Relaxed surfaces of Cu4BrI3 (Cm)

Miller indices refer to the conventional cell with roughly a = 15.6 Å, b = 4.0 Å, c = 11.1 Å, beta = 135.0°. A slab's termination, or an adsorbate's site, needn't be the most stable one. Unless it was free, the lattice is the bulk crystal's, which may come from another functional.

A (20-1) slab (2 Br, 8 Cu and 6 I atoms), relaxed in r2SCAN with the first 6 atoms held:
16
Lattice="4.0245 0 0 2.0122 7.8479 0 0 0 26.8016" pbc="T T F"
Cu 4.024 4.406 10.837
I 4.024 1.836 10.981
Br 2.012 5.49 11.832
I 4.024 3.416 14.97
I 2.012 7.174 16.077
Cu 2.012 4.583 16.165
I 2.012 2.852 7.133
I 4.024 6.605 8.247
Cu 4.024 4.013 8.339
Cu 2.012 5.432 9.405
Cu 2.012 2.899 9.71
Cu 4.024 5.993 17.229
Cu 4.024 3.457 17.54
Cu 2.012 4.968 18.67
I 2.012 2.404 18.813
Br 4.024 6.052 19.661

A (001) slab (2 Br, 8 Cu and 6 I atoms), relaxed in r2SCAN with the first 6 atoms held:
16
Lattice="4.0245 0 0 2.0122 7.8501 0 0 0 27.065" pbc="T T F"
Br 2.012 1.87 10.723
Cu 2.012 4.301 10.838
I 4.024 5.365 12.097
I 2.012 2.417 14.968
Cu 4.024 3.609 16.118
I 4.024 6.175 16.256
I 4.024 2.958 7.148
Cu 2.012 4.161 8.295
I 2.012 6.723 8.399
Cu 4.024 5.472 9.509
Cu 4.024 2.946 9.725
Cu 2.012 4.897 17.334
Cu 2.012 2.371 17.539
Br 4.024 1.312 18.55
Cu 4.024 3.738 18.672
I 2.012 4.805 19.927

A (40-1) slab (3 Br, 12 Cu and 9 I atoms), relaxed in r2SCAN with the first 14 atoms held:
24
Lattice="4.0245 0 0 -2.0122 18.0473 0 0 0 25.6231" pbc="T T F"
Cu 0 6.198 10.47
I 0 17.993 10.545
I 2.012 7.768 11.041
Br 2.012 14.332 11.363
I 0 3.901 11.674
Cu 0 15.74 11.789
Cu 2.012 17.588 12.151
Cu 2.012 15.441 13.529
I 2.012 10.922 13.95
Cu 0 17.175 13.875
I 0 0.697 14.445
Br 0 7.261 14.768
I 0 14.878 15.078
Cu 2.012 8.669 15.194
I 0 6.99 7.137
Br 2.012 3.343 7.97
Cu 0 4.747 8.399
Cu 2.012 6.619 8.746
Cu 2.012 4.478 10.13
Cu 0 10.504 15.558
Cu 0 8.348 16.932
Cu 2.012 10.1 17.279
I 0 11.665 17.859
I 2.012 7.8 18.489
